Relaxed structures from a DFT study of the reaction N-H* + Ti(OiPr)4 → N-Ti(OiPr)3* + iPrOH (first ligand exchange) on β-Si3N4(0001) with 6.0 NH2 and 6.0 NH per nm²

They can include metastable forms and reference structures, such as a clean host or a free molecule. Learned potentials proposed many of the starting structures, and made any amorphous part.

A slab (C12H73N69O4Si45Ti), relaxed in r2SCAN+rVV10 with the first 60 atoms held:
204
Lattice="13.1581 0 0 -6.5791 11.3953 0 0 0 30" pbc="T T F"
H 10.907 0.976 6
H 6.859 1.361 6
H 1.971 1.461 6
H 4.328 4.775 6
H 0.28 5.159 6
H 8.55 5.26 6
H -2.251 8.573 6
H 6.859 8.958 6
H 1.971 9.058 6
H 4.546 1.866 6.36
H -0.657 2.727 6.36
H 9.269 3.005 6.359
H -2.033 5.664 6.36
H 5.922 6.525 6.36
H 2.689 6.803 6.359
H 4.546 9.463 6.36
H -0.657 10.323 6.36
H -3.89 10.602 6.359
N 8.772 0 7.197
Si 10.487 0.212 7.197
Si 7.731 1.379 7.197
Si 1.52 2.207 7.197
N -0.203 2.392 7.197
N 4.609 2.426 7.197
N 8.752 2.779 7.197
N 2.193 3.798 7.197
Si 3.908 4.011 7.197
Si 1.152 5.177 7.197
Si 8.099 6.006 7.197
N -1.97 6.225 7.197
N 6.376 6.191 7.197
N 2.173 6.577 7.197
N -4.386 7.597 7.197
Si -2.672 7.809 7.197
Si 7.731 8.975 7.197
Si 1.52 9.804 7.197
N -0.203 9.989 7.197
N 4.609 10.023 7.197
N -4.406 10.375 7.197
N 4.386 0 8.649
N 10.985 1.02 8.649
N 1.97 1.372 8.649
N 6.783 1.406 8.649
Si 5.059 1.591 8.649
Si -1.152 2.42 8.649
Si 9.251 3.586 8.649
N -2.193 3.799 8.649
N 4.406 4.818 8.649
N 0.203 5.205 8.649
N 8.549 5.171 8.649
Si -1.52 5.389 8.649
Si 5.427 6.218 8.649
Si 2.672 7.384 8.649
N 4.386 7.597 8.649
N -2.173 8.617 8.649
N 1.97 8.969 8.649
N 6.782 9.003 8.649
Si 5.059 9.188 8.649
Si -1.152 10.017 8.649
Si -3.908 11.183 8.649
Si 10.491 0.201 10.102
Si 7.737 1.384 10.101
Si 1.505 2.209 10.101
N -0.221 2.391 10.096
N 4.62 2.413 10.096
N 8.76 2.789 10.1
N 2.194 3.799 10.13
Si 3.915 3.998 10.102
Si 1.162 5.19 10.101
Si 8.086 6.01 10.098
N -1.962 6.211 10.095
N 6.361 6.189 10.095
N 2.184 6.592 10.096
N -4.385 7.598 10.124
Si -2.665 7.798 10.1
Si 7.74 8.987 10.099
Si 1.507 9.803 10.104
N -0.218 9.988 10.091
N 4.621 10.012 10.099
N -4.4 10.39 10.093
N 2.195 11.394 10.122
N 4.385 0.001 11.646
N 10.982 1.006 11.562
N 1.952 1.378 11.553
N 6.796 1.401 11.553
Si 5.08 1.586 11.559
Si -1.165 2.408 11.558
Si 9.244 3.605 11.555
N 4.41 4.8 11.558
N 0.218 5.215 11.555
N 8.544 5.186 11.553
Si -1.501 5.386 11.554
Si 5.414 6.205 11.555
Si 2.665 7.407 11.56
N -2.17 8.602 11.55
N 1.954 8.977 11.556
N 6.8 9.009 11.553
Si 5.081 9.183 11.559
Si -1.162 10.007 11.551
Si -3.91 11.201 11.552
N -2.194 3.8 11.657
N 4.388 7.598 11.657
N -0.156 2.426 12.94
N 4.574 2.454 12.944
N 8.709 2.739 12.931
N 6.423 6.21 12.937
N -2.008 6.259 12.935
N 2.176 6.519 12.938
N -0.159 10.003 12.924
N 4.6 10.061 12.947
N -4.408 10.328 12.933
Si 10.466 0.209 13.019
Si 7.712 1.35 13.028
Si 1.541 2.204 13.019
Si 3.899 4.022 13.022
Si 1.147 5.159 13.018
Si 8.118 6.024 13.005
Si -2.671 7.833 13.018
Si 7.728 8.965 13.015
Si 1.532 9.8 13.035
N 8.774 0 13.156
N 2.194 3.794 13.185
N -4.375 7.603 13.172
H 4.168 1.821 13.632
H -0.477 3.114 13.621
H 2.936 6.465 13.616
H 6.086 6.894 13.615
H -3.658 10.298 13.622
H -0.515 10.635 13.639
H -2.347 5.623 13.651
H 4.309 9.442 13.697
H 9.124 3.107 13.776
H 12.037 1.134 14.428
N 6.749 1.256 14.446
N 2.097 1.36 14.422
N 4.329 4.933 14.432
N 0.142 5.094 14.427
N 8.627 5.191 14.45
N -2.233 8.726 14.427
N 6.752 8.862 14.43
H 1.755 0.416 14.537
N 11.034 0.963 14.512
N 1.963 9.017 14.482
H 10.635 1.893 14.615
H 5.306 5.142 14.571
H -0.458 5.89 14.594
H 1.872 8.02 14.58
H -1.256 8.909 14.605
H 6.07 1.97 14.656
H 6.114 9.599 14.699
H 8.014 4.448 14.76
H 2.616 9.44 15.127
H 8.789 5.824 15.222
H 7.24 8.499 15.236
H 7.235 0.91 15.264
H 1.954 1.884 15.275
H 3.894 4.607 15.285
H 0.639 4.836 15.269
H -2.73 8.489 15.272
H 8.333 2.839 15.889
H 4.67 7.983 15.942
O 4.297 9.955 16.21
H 10.628 3.544 16.475
O 9.223 1.226 16.726
H 1.23 3.103 16.744
Ti 10.821 0.319 16.793
O 12.371 1.327 16.833
C 4.511 8.67 16.786
C 8.742 2.544 16.866
H 2.393 8.214 16.95
H 6.603 9.112 17.148
C 9.852 3.513 17.243
H -0.259 3.857 17.329
H 1.714 0.634 17.392
H 9.454 4.522 17.369
H 6.841 1.83 17.604
C 0.543 3.167 17.593
C 3.289 8.216 17.571
C 5.754 8.665 17.667
C -0.021 1.794 17.926
C 7.597 2.571 17.868
H 7.127 3.557 17.883
H 3.446 7.206 17.957
H 6.014 7.643 17.951
H 10.315 3.209 18.186
C 1.069 0.79 18.26
H 1.091 3.576 18.445
H 3.126 8.889 18.413
H -5.956 11.229 18.537
H 5.571 9.246 18.573
O 4.233 11.382 18.59
H -0.68 1.897 18.802
H 7.962 2.346 18.873
H 1.684 1.141 19.092
H 1.674 11.271 19.091
H 10.063 1.51 19.73
C 10.219 0.421 19.791
C 2.287 11.146 19.984
H 2.417 10.079 20.173
H 8.34 0.187 20.836
H 12.126 0.62 20.795
C 11.163 0.13 20.947
H 4.756 10.449 21.022
H 10.739 0.479 21.891

A slab (C12H73N69O4Si45Ti), relaxed in r2SCAN+rVV10 with the first 60 atoms held:
204
Lattice="13.1581 0 0 -6.5791 11.3953 0 0 0 30" pbc="T T F"
H 10.907 0.976 6
H 6.859 1.361 6
H 1.971 1.461 6
H 4.328 4.775 6
H 0.28 5.159 6
H 8.55 5.26 6
H -2.251 8.573 6
H 6.859 8.958 6
H 1.971 9.058 6
H 4.546 1.866 6.36
H -0.657 2.727 6.36
H 9.269 3.005 6.359
H -2.033 5.664 6.36
H 5.922 6.525 6.36
H 2.689 6.803 6.359
H 4.546 9.463 6.36
H -0.657 10.323 6.36
H -3.89 10.602 6.359
N 8.772 0 7.197
Si 10.487 0.212 7.197
Si 7.731 1.379 7.197
Si 1.52 2.207 7.197
N -0.203 2.392 7.197
N 4.609 2.426 7.197
N 8.752 2.779 7.197
N 2.193 3.798 7.197
Si 3.908 4.011 7.197
Si 1.152 5.177 7.197
Si 8.099 6.006 7.197
N -1.97 6.225 7.197
N 6.376 6.191 7.197
N 2.173 6.577 7.197
N -4.386 7.597 7.197
Si -2.672 7.809 7.197
Si 7.731 8.975 7.197
Si 1.52 9.804 7.197
N -0.203 9.989 7.197
N 4.609 10.023 7.197
N -4.406 10.375 7.197
N 4.386 0 8.649
N 10.985 1.02 8.649
N 1.97 1.372 8.649
N 6.783 1.406 8.649
Si 5.059 1.591 8.649
Si -1.152 2.42 8.649
Si 9.251 3.586 8.649
N -2.193 3.799 8.649
N 4.406 4.818 8.649
N 0.203 5.205 8.649
N 8.549 5.171 8.649
Si -1.52 5.389 8.649
Si 5.427 6.218 8.649
Si 2.672 7.384 8.649
N 4.386 7.597 8.649
N -2.173 8.617 8.649
N 1.97 8.969 8.649
N 6.782 9.003 8.649
Si 5.059 9.188 8.649
Si -1.152 10.017 8.649
Si -3.908 11.183 8.649
N 8.773 0.001 10.13
Si 10.493 0.201 10.103
Si 7.738 1.39 10.104
Si 1.506 2.208 10.102
N -0.219 2.391 10.094
N 4.62 2.413 10.097
N 8.76 2.793 10.095
N 2.193 3.798 10.131
Si 3.915 3.998 10.102
Si 1.159 5.189 10.102
Si 8.085 6.006 10.101
N -1.962 6.211 10.095
N 6.36 6.191 10.094
N 2.18 6.59 10.093
N -4.386 7.597 10.132
Si -2.665 7.797 10.101
Si 7.738 8.988 10.101
Si 1.506 9.806 10.101
N -0.219 9.99 10.093
N 4.617 10.01 10.094
N -4.397 10.389 10.095
N 10.994 0.999 11.559
N 1.954 1.377 11.557
N 6.801 1.422 11.562
Si 5.082 1.59 11.56
Si -1.163 2.406 11.556
Si 9.246 3.6 11.557
N 10.965 3.797 11.649
N 4.411 4.801 11.557
N 0.215 5.216 11.557
N 8.529 5.174 11.556
Si -1.505 5.383 11.556
Si 5.412 6.208 11.553
Si 2.663 7.402 11.554
N 4.383 7.597 11.645
N -2.167 8.6 11.555
N 1.948 8.973 11.553
N 6.794 9.018 11.556
Si 5.073 9.183 11.554
Si -1.162 10.007 11.555
Si -3.908 11.201 11.555
N 4.389 0.003 11.65
N -0.152 2.428 12.934
N 4.565 2.457 12.94
N 8.758 2.725 12.943
N -2.022 6.247 12.937
N 6.418 6.226 12.935
N 2.174 6.517 12.931
N -0.158 10.019 12.937
N 4.56 10.04 12.939
N -4.4 10.323 12.937
Si 10.481 0.222 13.026
Si 7.729 1.36 13.032
Si 1.541 2.209 13.02
Si 3.898 4.028 13.021
Si 1.144 5.159 13.019
Si 8.111 6.013 13.012
Si -2.684 7.822 13.015
Si 7.725 8.964 13.015
Si 1.538 9.802 13.023
N 2.195 3.798 13.19
N -4.388 7.6 13.182
N 2.198 11.39 13.186
H 4.158 1.824 13.627
H 9.526 2.671 13.613
H -0.494 3.104 13.617
H -2.437 5.615 13.621
H 2.922 6.489 13.622
H 6.077 6.901 13.618
H 4.122 9.404 13.605
H -3.643 10.276 13.619
H -0.489 10.712 13.608
N 10.947 1.12 14.422
N 6.737 1.292 14.434
N 2.097 1.374 14.43
N 4.34 4.932 14.432
N 0.144 5.096 14.43
N 8.656 5.181 14.428
N -2.233 8.726 14.419
N 6.726 8.908 14.429
N 2.085 8.954 14.41
H 11.932 1.332 14.502
H 8.319 4.234 14.544
H -1.25 8.938 14.517
H 6.064 9.666 14.535
H 1.782 0.422 14.558
H 6.057 2.017 14.604
H 5.324 5.125 14.561
H -0.524 5.843 14.56
H 1.767 8.01 14.561
H 10.582 0.766 15.298
H 7.122 0.907 15.285
H 2.017 1.907 15.285
H 3.917 4.592 15.284
H 0.64 4.89 15.286
H 8.534 5.72 15.275
H -2.625 8.382 15.285
H 7.242 8.75 15.284
H 2.204 9.48 15.266
H 9.171 2.735 15.835
H 4.45 8.648 15.926
H -1.574 11.076 15.948
H -1.656 3.221 16.449
H -0.174 8.944 16.523
H -2.645 4.674 16.569
C 9.434 2.841 16.893
O 3.37 10.063 16.895
C 10.687 3.687 17.002
H 2.542 7.548 17.036
C 4.204 8.919 16.96
C -1.657 11.281 17.017
H 4.908 0.968 17.159
H 5.978 10.115 17.24
H 7.987 4.405 17.263
O 9.722 1.537 17.381
H -2.607 10.874 17.372
O 0.713 11.272 17.366
H 7.382 2.766 17.552
H 4.069 6.866 17.614
C 3.45 7.766 17.6
C -0.399 9.158 17.571
C 8.251 3.419 17.652
H 6.168 8.413 17.706
C 5.481 9.263 17.708
H -1.337 8.664 17.838
C -0.501 10.66 17.781
Ti 2.464 11.329 17.823
H -2.177 3.799 18.049
H 0.399 8.737 18.185
H 3.174 8.02 18.627
H 8.495 3.52 18.713
H 5.25 9.52 18.746
H -0.626 10.865 18.855
O 2.628 11.012 19.582
H 11.6 0.69 19.986
H 10.392 1.963 20.183
C 10.813 1.066 20.642
C 9.728 0.02 20.833
H 8.146 1.412 21.259
H 3.589 10.519 21.294
H 11.257 1.337 21.602
C 8.592 0.521 21.707
H 1.24 11.154 21.805
H 8.957 0.778 22.702

A slab (C12H73N69O4Si45Ti), relaxed in r2SCAN+rVV10 with the first 60 atoms held:
204
Lattice="13.1581 0 0 -6.5791 11.3953 0 0 0 30" pbc="T T F"
H 10.907 0.976 6
H 6.859 1.361 6
H 1.971 1.461 6
H 4.328 4.775 6
H 0.28 5.159 6
H 8.55 5.26 6
H -2.251 8.573 6
H 6.859 8.958 6
H 1.971 9.058 6
H 4.546 1.866 6.36
H -0.657 2.727 6.36
H 9.269 3.005 6.359
H -2.033 5.664 6.36
H 5.922 6.525 6.36
H 2.689 6.803 6.359
H 4.546 9.463 6.36
H -0.657 10.323 6.36
H -3.89 10.602 6.359
N 8.772 0 7.197
Si 10.487 0.212 7.197
Si 7.731 1.379 7.197
Si 1.52 2.207 7.197
N -0.203 2.392 7.197
N 4.609 2.426 7.197
N 8.752 2.779 7.197
N 2.193 3.798 7.197
Si 3.908 4.011 7.197
Si 1.152 5.177 7.197
Si 8.099 6.006 7.197
N -1.97 6.225 7.197
N 6.376 6.191 7.197
N 2.173 6.577 7.197
N -4.386 7.597 7.197
Si -2.672 7.809 7.197
Si 7.731 8.975 7.197
Si 1.52 9.804 7.197
N -0.203 9.989 7.197
N 4.609 10.023 7.197
N -4.406 10.375 7.197
N 4.386 0 8.649
N 10.985 1.02 8.649
N 1.97 1.372 8.649
N 6.783 1.406 8.649
Si 5.059 1.591 8.649
Si -1.152 2.42 8.649
Si 9.251 3.586 8.649
N -2.193 3.799 8.649
N 4.406 4.818 8.649
N 0.203 5.205 8.649
N 8.549 5.171 8.649
Si -1.52 5.389 8.649
Si 5.427 6.218 8.649
Si 2.672 7.384 8.649
N 4.386 7.597 8.649
N -2.173 8.617 8.649
N 1.97 8.969 8.649
N 6.782 9.003 8.649
Si 5.059 9.188 8.649
Si -1.152 10.017 8.649
Si -3.908 11.183 8.649
Si 10.491 0.199 10.1
Si 7.737 1.387 10.104
Si 1.505 2.208 10.102
N -0.221 2.389 10.097
N 4.62 2.414 10.095
N 8.764 2.788 10.1
N 2.193 3.797 10.128
Si 3.914 3.997 10.101
Si 1.161 5.189 10.101
Si 8.085 6.009 10.098
N -1.96 6.212 10.095
N 6.36 6.189 10.093
N 2.18 6.592 10.095
N -4.385 7.598 10.125
Si -2.664 7.799 10.101
Si 7.74 8.988 10.099
Si 1.504 9.803 10.104
N -0.219 9.991 10.093
N 4.618 10.01 10.098
N -4.398 10.39 10.094
N 2.194 11.394 10.129
N 8.54 5.181 11.55
N 6.797 9.016 11.55
N 4.383 0.004 11.644
N 10.987 1.001 11.563
N 1.947 1.377 11.558
N 6.798 1.41 11.558
Si 5.078 1.588 11.557
Si -1.162 2.408 11.559
Si 9.252 3.607 11.554
N 4.407 4.799 11.556
N 0.219 5.213 11.555
Si -1.498 5.388 11.554
Si 5.41 6.204 11.551
Si 2.663 7.403 11.558
N 4.383 7.596 11.647
N -2.165 8.601 11.554
N 1.947 8.975 11.558
Si 5.079 9.179 11.558
Si -1.164 10.011 11.555
Si -3.912 11.202 11.554
N -2.187 3.801 11.653
N 4.563 2.453 12.938
N 8.754 2.721 12.927
N 6.417 6.215 12.93
N -2.01 6.255 12.936
N 2.172 6.517 12.934
N -0.163 10.031 12.935
N 4.577 10.041 12.949
N -4.408 10.329 12.935
Si 10.461 0.192 13.001
Si 7.717 1.365 13.032
Si 1.536 2.202 13.026
N -0.165 2.411 12.95
Si 3.894 4.025 13.022
Si 1.145 5.158 13.02
Si 8.111 6.022 13.001
Si -2.676 7.829 13.018
Si 7.726 8.965 13.013
Si 1.527 9.796 13.032
N 8.769 -0.001 13.182
N 2.189 3.792 13.185
N -4.379 7.601 13.165
H 4.16 1.819 13.627
H -0.478 3.112 13.622
H -2.391 5.619 13.632
H 2.916 6.496 13.631
H 6.082 6.898 13.608
H -3.655 10.287 13.621
H -0.506 10.691 13.631
H 4.188 9.418 13.657
H 9.199 3.028 13.781
N 2.091 1.374 14.435
N 4.331 4.929 14.429
N 0.14 5.081 14.425
N 8.627 5.182 14.423
N -2.242 8.724 14.427
N 6.752 8.86 14.418
N 2.071 8.965 14.426
N 11.048 0.91 14.528
H 12.068 0.874 14.516
N 6.753 1.337 14.456
H 6.069 2.075 14.546
H 1.8 0.42 14.587
H 10.818 1.898 14.601
H 5.308 5.142 14.568
H -0.5 5.845 14.588
H 1.755 8.014 14.552
H -1.265 8.921 14.59
H 8.098 4.364 14.689
H 6.083 9.564 14.694
H 8.754 5.777 15.231
H 7.218 8.463 15.219
H 7.331 1.274 15.29
H 2.073 1.913 15.289
H 3.893 4.62 15.285
H 0.622 4.822 15.275
H -2.711 8.455 15.28
H 2.014 9.501 15.288
H 10.789 4.017 15.681
H 4.672 8.091 15.783
H -0.449 10.562 16.037
O 9.3 1.937 16.408
O 4.53 10.032 16.366
Ti 10.217 0.271 16.496
H 8.481 3.785 16.612
C 4.621 8.669 16.718
C 10.619 3.924 16.756
O 2.048 10.807 16.897
C 9.309 3.195 17.038
H 2.491 8.279 16.964
H 6.756 8.915 17.09
C -0.286 10.365 17.097
H -1.71 3.37 17.201
H -2.551 4.934 17.178
H -0.089 9.298 17.237
H 7.274 0.855 17.417
C 3.421 8.178 17.517
C 5.895 8.406 17.524
H 0.516 1.888 17.581
H 6.102 7.333 17.565
H -1.2 10.623 17.637
C 0.89 11.183 17.608
H 3.569 7.125 17.772
O 11.259 0.901 17.856
H 6.248 10.989 17.981
H 3.325 8.749 18.444
C 12.401 0.435 18.541
C 9.046 3.08 18.536
H 5.779 8.767 18.548
C 0.267 1.56 18.593
H 8.09 2.586 18.719
H 9.837 2.502 19.013
H 9.007 4.074 18.99
H 1.182 1.229 19.087
H -0.135 2.415 19.142
C 1.117 10.99 19.1
H 1.275 9.932 19.322
H 8.577 0.152 19.424
H 0.255 11.34 19.673
H 4.666 10.57 19.853
C 5.419 11.357 19.927
H 11.572 0.79 20.498
H 6.28 10.965 20.472

A slab (C12H73N69O4Si45Ti), relaxed in r2SCAN+rVV10 with the first 60 atoms held:
204
Lattice="13.1581 0 0 -6.5791 11.3953 0 0 0 30" pbc="T T F"
H 10.907 0.976 6
H 6.859 1.361 6
H 1.971 1.461 6
H 4.328 4.775 6
H 0.28 5.159 6
H 8.55 5.26 6
H -2.251 8.573 6
H 6.859 8.958 6
H 1.971 9.058 6
H 4.546 1.866 6.36
H -0.657 2.727 6.36
H 9.268 3.005 6.359
H -2.033 5.664 6.36
H 5.922 6.525 6.36
H 2.69 6.803 6.359
H 4.546 9.463 6.36
H -0.657 10.323 6.36
H -3.89 10.602 6.359
N 8.772 0 7.197
Si 10.487 0.212 7.197
Si 7.731 1.378 7.197
Si 1.52 2.207 7.197
N -0.203 2.392 7.197
N 4.609 2.426 7.197
N 8.752 2.779 7.197
N 2.193 3.798 7.197
Si 3.908 4.011 7.197
Si 1.152 5.177 7.197
Si 8.099 6.006 7.197
N -1.97 6.225 7.197
N 6.376 6.19 7.197
N 2.173 6.577 7.197
N -4.386 7.597 7.197
Si -2.672 7.809 7.197
Si 7.731 8.975 7.197
Si 1.52 9.804 7.197
N -0.203 9.989 7.197
N 4.609 10.023 7.197
N -4.406 10.375 7.197
N 4.386 0 8.649
N 10.985 1.02 8.649
N 1.97 1.372 8.649
N 6.782 1.406 8.649
Si 5.059 1.591 8.649
Si -1.152 2.42 8.649
Si 9.251 3.586 8.649
N -2.193 3.798 8.649
N 4.406 4.818 8.649
N 0.203 5.205 8.649
N 8.549 5.171 8.649
Si -1.52 5.39 8.649
Si 5.427 6.218 8.649
Si 2.672 7.384 8.649
N 4.386 7.597 8.649
N -2.173 8.617 8.649
N 1.97 8.969 8.649
N 6.782 9.003 8.649
Si 5.059 9.188 8.649
Si -1.152 10.017 8.649
Si -3.908 11.183 8.649
N 8.772 0 10.129
Si 10.493 0.2 10.103
Si 7.738 1.391 10.103
Si 1.506 2.208 10.102
N -0.219 2.392 10.095
N 4.617 2.414 10.095
N 8.76 2.793 10.095
N 2.193 3.799 10.133
Si 3.914 3.999 10.102
Si 1.159 5.189 10.103
Si 8.085 6.006 10.102
N -1.962 6.211 10.095
N 6.36 6.19 10.095
N 2.181 6.59 10.095
N -4.386 7.597 10.132
Si -2.665 7.797 10.101
Si 7.737 8.988 10.102
Si 1.506 9.805 10.102
N -0.219 9.988 10.094
N 4.616 10.009 10.095
N -4.399 10.39 10.095
N 4.386 0.003 11.647
N 10.992 0.999 11.556
N 1.955 1.378 11.557
N 6.797 1.424 11.556
Si 5.078 1.589 11.557
Si -1.164 2.405 11.557
Si 9.245 3.6 11.558
N 10.965 3.796 11.649
N 4.411 4.802 11.557
N 0.216 5.221 11.559
N 8.53 5.175 11.557
Si -1.505 5.382 11.556
Si 5.415 6.208 11.556
Si 2.666 7.401 11.556
N 4.385 7.597 11.649
N -2.168 8.6 11.556
N 1.95 8.972 11.556
N 6.794 9.018 11.557
Si 5.072 9.185 11.557
Si -1.164 10.008 11.554
Si -3.91 11.2 11.556
N -0.15 2.427 12.932
N 4.565 2.456 12.938
N 8.751 2.73 12.943
N -2.022 6.247 12.937
N 6.419 6.219 12.94
N 2.179 6.521 12.938
N -0.162 10.025 12.936
N 4.556 10.046 12.939
N -4.401 10.321 12.938
Si 10.476 0.228 13.026
Si 7.722 1.365 13.025
Si 1.541 2.211 13.019
Si 3.9 4.027 13.02
Si 1.145 5.161 13.021
Si 8.114 6.008 13.018
Si -2.685 7.821 13.013
Si 7.724 8.962 13.017
Si 1.535 9.81 13.017
N 8.771 0.003 13.176
N 2.196 3.801 13.189
N 8.769 7.597 13.185
H 4.162 1.822 13.628
H 9.518 2.669 13.614
H -0.5 3.089 13.623
H -2.439 5.614 13.619
H 2.934 6.479 13.622
H 6.079 6.897 13.622
H 4.135 9.417 13.622
H -3.647 10.28 13.623
H -0.492 10.723 13.603
N 10.934 1.132 14.412
N 6.728 1.284 14.428
N 2.097 1.376 14.431
N 4.343 4.924 14.436
N 0.145 5.101 14.433
N 8.669 5.176 14.432
N -2.228 8.715 14.424
N 6.723 8.902 14.428
N 2.066 8.972 14.432
H 11.915 1.334 14.54
H 1.761 8.01 14.507
H -1.239 8.904 14.517
H 1.773 0.428 14.557
H 6.071 2.027 14.609
H 8.345 4.226 14.554
H 5.328 5.111 14.565
H -0.525 5.847 14.554
H 6.066 9.661 14.551
H 7.178 0.933 15.265
H 10.474 0.917 15.288
H 2.005 1.911 15.284
H 3.924 4.563 15.283
H 0.646 4.91 15.289
H 8.567 5.711 15.284
H -2.61 8.341 15.282
H 7.234 8.72 15.281
H 1.85 9.489 15.279
H 4.255 8.797 15.976
H -0.947 10.565 15.973
H 9.875 3.066 16.101
H 7.498 2.892 16.739
O 0.864 10.825 16.848
H 3.701 6.602 16.911
H -0.192 8.388 16.887
H 2.284 7.657 16.965
C -0.518 10.521 16.982
O 9.641 1.338 17.132
C 9.618 2.754 17.123
C 4.17 8.696 17.064
H 6.056 7.679 17.261
H 5.519 1.168 17.409
C 3.284 7.501 17.37
C 8.225 3.256 17.468
H 8.196 4.348 17.466
C -0.675 9.118 17.54
H 6.157 9.441 17.454
H -1.732 8.856 17.629
O 3.57 9.88 17.558
C 5.554 8.558 17.672
C 5.382 0.176 17.843
H -1.503 2.874 17.811
Ti 2.376 11.189 17.781
H -2.269 11.372 17.91
H -2.43 4.367 18.034
C 10.677 3.277 18.077
H 3.207 7.348 18.45
H 7.935 2.904 18.462
H -0.22 9.056 18.532
H 5.807 0.173 18.85
H 5.485 8.444 18.757
H 10.443 2.977 19.102
O 1.935 11.369 19.513
H 2.021 8.909 20.518
H 3.668 9.553 20.46
C 2.162 11.035 20.866
H 10.646 0.633 20.989
C 2.708 9.622 20.976
H 9.262 1.673 21.366
H 1.187 11.085 21.372
C 9.672 0.67 21.484
H 2.851 9.345 22.022
H 9.815 0.474 22.548

A slab (C9H65N69O3Si45Ti), relaxed in r2SCAN+rVV10 with the first 60 atoms held:
192
Lattice="13.1581 0 0 -6.5791 11.3953 0 0 0 30" pbc="T T F"
H 10.907 0.976 6
H 6.859 1.361 6
H 1.971 1.461 6
H 4.328 4.775 6
H 0.28 5.159 6
H 8.55 5.26 6
H -2.251 8.573 6
H 6.859 8.958 6
H 1.971 9.058 6
H 4.546 1.866 6.36
H -0.657 2.727 6.36
H 9.269 3.005 6.359
H -2.033 5.664 6.36
H 5.922 6.525 6.36
H 2.689 6.803 6.359
H 4.546 9.463 6.36
H -0.657 10.323 6.36
H -3.89 10.602 6.359
N 8.772 0 7.197
Si 10.487 0.212 7.197
Si 7.731 1.379 7.197
Si 1.52 2.207 7.197
N -0.203 2.392 7.197
N 4.609 2.426 7.197
N 8.752 2.779 7.197
N 2.193 3.798 7.197
Si 3.908 4.011 7.197
Si 1.152 5.177 7.197
Si 8.099 6.006 7.197
N -1.97 6.225 7.197
N 6.376 6.191 7.197
N 2.173 6.577 7.197
N -4.386 7.597 7.197
Si -2.672 7.809 7.197
Si 7.731 8.975 7.197
Si 1.52 9.804 7.197
N -0.203 9.989 7.197
N 4.609 10.023 7.197
N -4.406 10.375 7.197
N 4.386 0 8.649
N 10.985 1.02 8.649
N 1.97 1.372 8.649
N 6.783 1.406 8.649
Si 5.059 1.591 8.649
Si -1.152 2.42 8.649
Si 9.251 3.586 8.649
N -2.193 3.799 8.649
N 4.406 4.818 8.649
N 0.203 5.205 8.649
N 8.549 5.171 8.649
Si -1.52 5.389 8.649
Si 5.427 6.218 8.649
Si 2.672 7.384 8.649
N 4.386 7.597 8.649
N -2.173 8.617 8.649
N 1.97 8.969 8.649
N 6.782 9.003 8.649
Si 5.059 9.188 8.649
Si -1.152 10.017 8.649
Si -3.908 11.183 8.649
Si 10.492 0.2 10.1
Si 7.739 1.39 10.101
Si 1.506 2.209 10.101
N -0.219 2.394 10.095
N 4.616 2.413 10.094
N 8.761 2.792 10.095
N 2.192 3.8 10.132
Si 3.913 3.998 10.1
Si 1.158 5.19 10.103
Si 8.086 6.006 10.102
N -1.961 6.211 10.096
N 6.36 6.19 10.095
N 2.182 6.591 10.097
N -4.386 7.596 10.13
Si -2.665 7.796 10.1
Si 7.739 8.987 10.101
Si 1.506 9.803 10.104
N -0.219 9.987 10.093
N 4.616 10.009 10.095
N -4.4 10.39 10.094
N 2.193 11.394 10.127
N 4.383 0.001 11.644
N 10.991 1.003 11.552
N 1.953 1.38 11.556
N 6.794 1.422 11.552
Si 5.077 1.586 11.554
Si -1.163 2.407 11.557
Si 9.245 3.6 11.559
N 4.411 4.8 11.555
N 0.218 5.225 11.562
N 8.532 5.175 11.557
Si -1.505 5.386 11.56
Si 5.417 6.205 11.555
Si 2.668 7.402 11.559
N -2.17 8.6 11.553
N 1.947 8.971 11.563
N 6.795 9.013 11.554
Si 5.076 9.183 11.555
Si -1.167 10.007 11.552
Si -3.914 11.201 11.554
N -2.193 3.798 11.653
N 4.387 7.596 11.653
N -0.155 2.415 12.938
N 4.57 2.449 12.939
N 8.743 2.731 12.944
N 6.421 6.216 12.938
N -2.018 6.254 12.941
N -0.165 10.025 12.932
N 4.568 10.053 12.935
N -4.409 10.326 12.936
Si 10.477 0.232 13.017
Si 7.718 1.363 13.019
Si 1.538 2.209 13.021
Si 3.902 4.017 13.015
Si 1.146 5.16 13.024
Si 8.117 6.007 13.02
N 2.19 6.521 12.952
Si -2.685 7.827 13.016
Si 7.723 8.963 13.016
Si 1.528 9.82 13.023
N 8.774 0.005 13.153
N 2.197 3.799 13.185
N 8.769 7.598 13.182
H 4.166 1.817 13.628
H 9.499 2.679 13.627
H -0.51 3.067 13.636
H -2.439 5.622 13.622
H 2.979 6.418 13.593
H 6.083 6.898 13.616
H -3.652 10.28 13.618
H -0.501 10.707 13.612
H 4.225 9.422 13.654
N 10.899 1.118 14.433
N 6.736 1.248 14.431
N 2.104 1.381 14.429
N 4.346 4.925 14.422
N 0.146 5.098 14.433
N 8.673 5.18 14.434
H 1.847 7.978 14.35
N -2.248 8.743 14.413
N 6.732 8.887 14.432
H 5.332 5.108 14.55
H -1.271 8.966 14.539
N 1.966 8.99 14.474
H 1.79 0.431 14.567
H 11.877 1.284 14.615
H 6.087 1.991 14.639
H 8.365 4.227 14.571
H -0.53 5.839 14.554
H 6.092 9.645 14.621
H 7.251 0.938 15.247
H 10.4 0.797 15.255
H 2.042 1.919 15.282
H 3.921 4.589 15.275
H 0.637 4.897 15.293
H 8.608 5.718 15.286
H -2.676 8.439 15.275
H 7.239 8.626 15.267
H 5.053 7.366 15.889
H -0.328 7.682 16.263
Ti 2.339 9.513 16.254
O 2.305 11.323 16.549
H 9.485 2.524 16.563
H 2.961 6.353 16.704
O 3.949 8.848 16.742
H 7.76 2.329 16.911
C 4.679 7.646 16.883
H -1.275 9.855 16.992
C 8.764 2.2 17.318
C -0.139 8.04 17.286
O 1.1 8.718 17.293
C 3.776 6.541 17.406
H 4.341 5.615 17.539
H 6.442 8.751 17.451
H 11.168 0.877 17.601
C 9.019 0.751 17.704
H -2.211 8.52 17.692
C -1.235 9.014 17.686
C 5.858 7.901 17.807
H 0.747 6.176 17.922
H 6.507 7.023 17.858
H 8.865 2.844 18.194
H -0.998 6.285 18.209
C -0.061 6.845 18.222
C 10.4 0.566 18.314
H 8.258 0.435 18.432
H 3.343 6.83 18.367
H 3.999 10.916 18.568
H -1.039 9.398 18.69
H 5.506 8.132 18.816
H 10.503 1.171 19.217
H 0.133 7.18 19.243
